Relaxed surfaces of SrCu5P3 (Cmcm)

Miller indices refer to the conventional cell with roughly a = 3.8 Å, b = 12.2 Å, c = 11.9 Å. A slab's termination, or an adsorbate's site, needn't be the most stable one. Unless it was free, the lattice is the bulk crystal's, which may come from another functional.

A (010) slab (20 Cu, 12 P and 4 Sr atoms), relaxed in r2SCAN:
36
Lattice="3.7973 0 0 0 11.7914 0 0 0 27.5224" pbc="T T F"
Cu 0 5.838 8.079
Cu 1.899 4.259 8.694
Cu 1.899 1.797 8.802
P 1.899 6.573 8.889
P 1.899 11.337 9.131
P 0 2.995 9.154
Sr 0 8.958 9.657
Cu 0 0.61 9.92
Cu 0 5 10.301
Cu 1.899 6.62 11.244
Cu 1.899 11.052 11.419
Sr 1.899 2.899 11.931
P 1.899 8.801 12.226
P 0 0.528 12.323
P 0 5.31 12.456
Cu 0 7.577 12.987
Cu 0 10.038 13.008
Cu 1.899 5.929 13.744
Cu 1.899 0.034 13.778
Cu 0 1.682 14.535
Cu 0 4.142 14.514
P 0 11.206 15.066
P 0 6.424 15.2
P 1.899 2.906 15.296
Sr 1.899 8.794 15.591
Cu 1.899 5.156 16.103
Cu 1.899 0.724 16.279
Cu 0 10.896 17.221
Cu 0 6.506 17.602
Sr 0 3.062 17.865
P 1.899 5.441 18.391
P 0 8.89 18.369
P 1.899 0.677 18.633
Cu 1.899 7.693 18.72
Cu 1.899 10.155 18.829
Cu 0 11.734 19.443

A (010) slab (20 Cu, 12 P and 4 Sr atoms), relaxed in r2SCAN with the first 16 atoms held:
36
Lattice="3.7973 0 0 0 11.7914 0 0 0 26.8633" pbc="T T F"
Cu 1.899 6.657 11.426
Cu 1.899 11.03 11.426
Sr 1.899 2.948 11.785
P 0 0.541 12.31
P 0 5.354 12.31
P 1.899 8.844 12.309
Cu 0 7.614 13.102
Cu 0 10.073 13.102
Cu 1.899 0 13.761
Cu 1.899 5.896 13.761
Cu 0 1.719 14.42
Cu 0 4.177 14.42
P 1.899 2.948 15.213
P 0 6.437 15.212
P 0 11.25 15.212
Sr 1.899 8.844 15.737
Cu 0 5.94 7.98
Cu 0 11.747 7.98
Cu 1.899 1.678 8.597
Cu 1.899 4.217 8.597
P 1.899 6.521 8.935
P 1.899 11.166 8.935
P 0 2.948 9.064
Sr 0 8.844 9.758
Cu 0 0.865 10.151
Cu 0 5.031 10.151
Cu 1.899 0.746 16.1
Cu 1.899 5.149 16.1
Cu 0 6.467 17.597
Cu 0 11.22 17.597
Sr 0 2.948 17.814
P 1.899 0.509 18.393
P 1.899 5.387 18.393
P 0 8.844 18.364
Cu 1.899 7.626 18.768
Cu 1.899 10.062 18.768

A (130) slab (40 Cu, 24 P and 8 Sr atoms), relaxed in r2SCAN:
72
Lattice="8.3176 0 0 0 11.7914 0 0 0 27.2472" pbc="T T F"
P 1.045 8.844 7.74
Sr 4.281 8.844 8.229
Cu 1.552 6.837 8.643
Cu 1.552 10.85 8.643
Cu 7.598 7.663 8.77
Cu 7.598 10.024 8.77
P 7.929 0.421 9.038
P 7.929 5.475 9.038
Cu 5.715 0.044 9.536
Cu 5.715 5.852 9.536
P 3.456 6.379 9.753
P 3.456 11.309 9.753
Cu 1.463 0.826 10.364
Cu 1.463 5.069 10.364
P 6.651 8.844 10.531
Cu 3.932 1.688 10.609
Sr 7.283 2.948 10.628
Cu 3.932 4.208 10.609
Sr 1.717 8.844 11.029
P 2.083 2.948 11.061
Cu 7.397 6.654 11.159
Cu 7.397 11.033 11.159
Cu 4.823 7.606 11.392
Cu 4.823 10.081 11.392
P 5.484 0.516 11.879
P 5.484 5.38 11.879
Cu 3.052 5.949 12.207
Cu 3.052 11.738 12.207
P 0.771 6.45 12.676
P 0.771 11.237 12.676
Cu 1.401 1.724 13.027
Cu 1.401 4.171 13.027
Cu 7.219 0.783 13.345
Cu 7.219 5.113 13.345
P 4.106 8.844 13.311
Sr 4.624 2.948 13.565
Sr 7.327 8.844 13.682
P 7.844 2.948 13.936
Cu 4.731 6.678 13.902
Cu 4.731 11.009 13.902
Cu 2.231 7.62 14.22
Cu 2.231 10.067 14.22
P 2.862 0.555 14.571
P 2.862 5.341 14.571
Cu 0.581 0.053 15.04
Cu 0.581 5.843 15.04
P 6.466 6.412 15.369
P 6.466 11.276 15.369
Cu 7.127 1.711 15.856
Cu 7.127 4.185 15.856
Cu 4.554 0.759 16.088
Cu 4.554 5.137 16.088
Sr 1.916 2.948 16.218
P 1.55 8.844 16.186
Cu 8.019 7.584 16.639
Sr 4.668 8.844 16.619
Cu 8.019 10.104 16.639
P 5.3 2.948 16.716
Cu 2.17 6.722 16.883
Cu 2.17 10.965 16.883
P 0.177 0.483 17.494
P 0.177 5.413 17.494
Cu 6.236 5.94 17.711
Cu 6.236 11.748 17.711
P 4.021 6.316 18.21
P 4.021 11.371 18.21
Cu 4.353 1.768 18.477
Cu 4.353 4.128 18.477
Cu 2.081 0.941 18.604
Cu 2.081 4.955 18.604
Sr 7.67 2.948 19.018
P 2.588 2.948 19.508

A (113) slab (40 Cu, 24 P and 8 Sr atoms), relaxed in r2SCAN with the first 31 atoms held:
72
Lattice="6.3516 0 0 -2.9462 16.038 0 0 0 26.0345" pbc="T T F"
P 1.952 10.001 11.05
Cu 1.093 1.965 11.394
Cu -0.061 11.294 11.384
Sr 3.021 12.892 11.464
P 3.087 15.996 11.648
P 3.264 1.342 11.744
Cu 2.228 7.636 11.693
Cu 0 8.669 11.696
Cu 4.124 9.702 11.699
Sr 3.331 4.446 11.928
Cu 0.061 6.044 12.008
Cu -1.093 15.373 11.999
P 4.399 7.337 12.343
P 0.251 3.751 12.681
Cu 5.278 1.78 13.006
Cu 1.135 15.46 13.028
Cu -0.061 13.102 13.051
P -1.386 11.131 13.375
P 0.817 7.545 13.714
Cu -1.196 8.838 14.049
Sr 1.885 10.436 14.129
Cu 3.363 15.547 14.058
P 1.952 13.54 14.312
Cu 1.093 5.18 14.357
Cu -1.135 6.213 14.361
Cu 2.988 7.246 14.364
P -0.817 14.924 14.409
Sr 2.196 1.99 14.592
Cu 5.278 3.588 14.673
Cu -2.228 12.917 14.663
P 3.264 4.881 15.007
Cu 5.218 1.617 8.024
Cu -0.147 3.981 7.95
P 0.929 15.884 8.004
P 2.939 12.354 8.257
Sr -2.096 15.209 8.572
Cu 1.22 13.723 8.805
P 0.881 2.253 8.876
P 4.305 3.793 8.995
Cu 2.105 4.227 9.016
Cu 1.122 11.165 9.072
Cu 3.01 1.693 9.231
Cu -1.253 12.146 9.21
Sr 4.482 6.913 9.271
Cu 3.401 10.329 9.3
Cu 1.117 8.438 9.477
P -0.769 9.812 9.468
P 1.349 6.218 9.889
Cu -0.057 4.247 10.408
Cu 1.095 15.626 10.366
Cu 5.18 1.978 10.456
P -0.212 13.595 10.667
P 5.429 1.276 15.396
Cu 0.061 12.872 15.557
Cu 1.184 15.283 15.68
Cu -1.087 10.584 15.809
P 3.827 8.662 16.145
P -0.367 5.062 16.585
Cu 4.097 6.446 16.575
Cu 1.812 4.531 16.752
Sr 0.716 7.989 16.803
Cu 2.255 13.113 16.816
Cu 0.123 2.709 16.854
Cu 3.041 10.664 16.945
Cu 4.097 3.695 16.977
P 0.819 11.11 17.103
P -1.922 12.483 17.06
Cu 4.009 1.121 17.263
Sr -1.96 15.623 17.455
P 2.285 2.496 17.783
Cu 0.035 13.153 17.997
P 1.35 14.972 18.026

A (131) slab (40 Cu, 24 P and 8 Sr atoms), relaxed in r2SCAN with the first 26 atoms held:
72
Lattice="8.3176 0 0 2.6005 12.1118 0 0 0 26.1374" pbc="T T F"
Sr 7.394 7.022 11.353
P 2.874 3.405 11.494
Cu 2.297 5.729 11.482
Cu 8.834 3.843 11.997
Cu 2.297 8.123 12.044
Cu 4.818 9.108 12.033
Cu 7.132 10.69 11.961
Cu 9.654 11.675 11.95
Cu 7.053 1.957 12.512
P 6.476 4.281 12.5
Sr 1.956 0.664 12.641
P 5.175 0.568 13.049
Cu 4.532 2.835 12.96
P 2.874 10.199 13.088
Cu 8.834 9.583 13.344
P 1.574 6.486 13.639
P 6.476 8.967 13.6
Cu 2.218 4.219 13.728
Sr 4.794 6.39 14.047
P 8.591 2.773 14.188
Cu 8.014 5.097 14.176
Cu 7.053 11.043 14.644
Cu 6.233 3.211 14.691
Cu 8.014 7.49 14.738
Cu 2.218 8.476 14.727
Cu 4.532 10.058 14.655
P 7.896 11.263 7.742
Cu 5.724 11.009 8.125
P 6.786 7.677 8.245
P 3.503 10.333 8.24
Sr 1.727 7.761 8.598
Cu 7.294 5.516 8.657
P 5.355 4.152 8.787
Cu 9.776 11.343 8.943
Cu 5.013 6.356 8.991
Cu 3.131 4.408 9.331
Cu 4.932 8.751 9.331
Cu 7.455 9.592 9.283
Cu 1.264 0.132 9.483
P 9.199 4.878 9.666
Sr 4.689 1.323 9.808
Cu 1.28 2.57 10.009
Cu 7.143 3.472 10.109
P 7.76 1.206 10.261
P 5.442 10.785 10.397
Cu 3.054 10.159 10.646
P 9.068 9.603 10.889
P 4.125 7.125 10.954
Cu 4.795 4.835 11.109
Cu 4.508 1.341 15.196
P 3.881 3.656 15.199
Sr 7.627 0.066 15.263
Cu 1.948 2.234 15.618
P 5.262 12.055 15.771
P 8.553 9.588 15.923
Cu 6.19 9.093 16.048
P 3.891 8.37 16.484
Cu 7.955 3.533 16.579
P 7.362 5.803 16.558
Cu 5.489 4.462 16.702
Sr 2.111 5.706 16.785
P 5.901 2.182 17.033
Cu 5.479 6.918 16.984
Cu 7.977 7.852 17.182
Cu 4.285 10.499 17.194
Cu 10.337 9.539 17.266
Cu 3.641 2.642 17.368
Cu 1.752 0.705 17.757
P 1.429 2.917 17.945
Cu 7.801 1.5 18.028
Sr 7.671 11.565 18.02
P 2.555 11.434 18.443
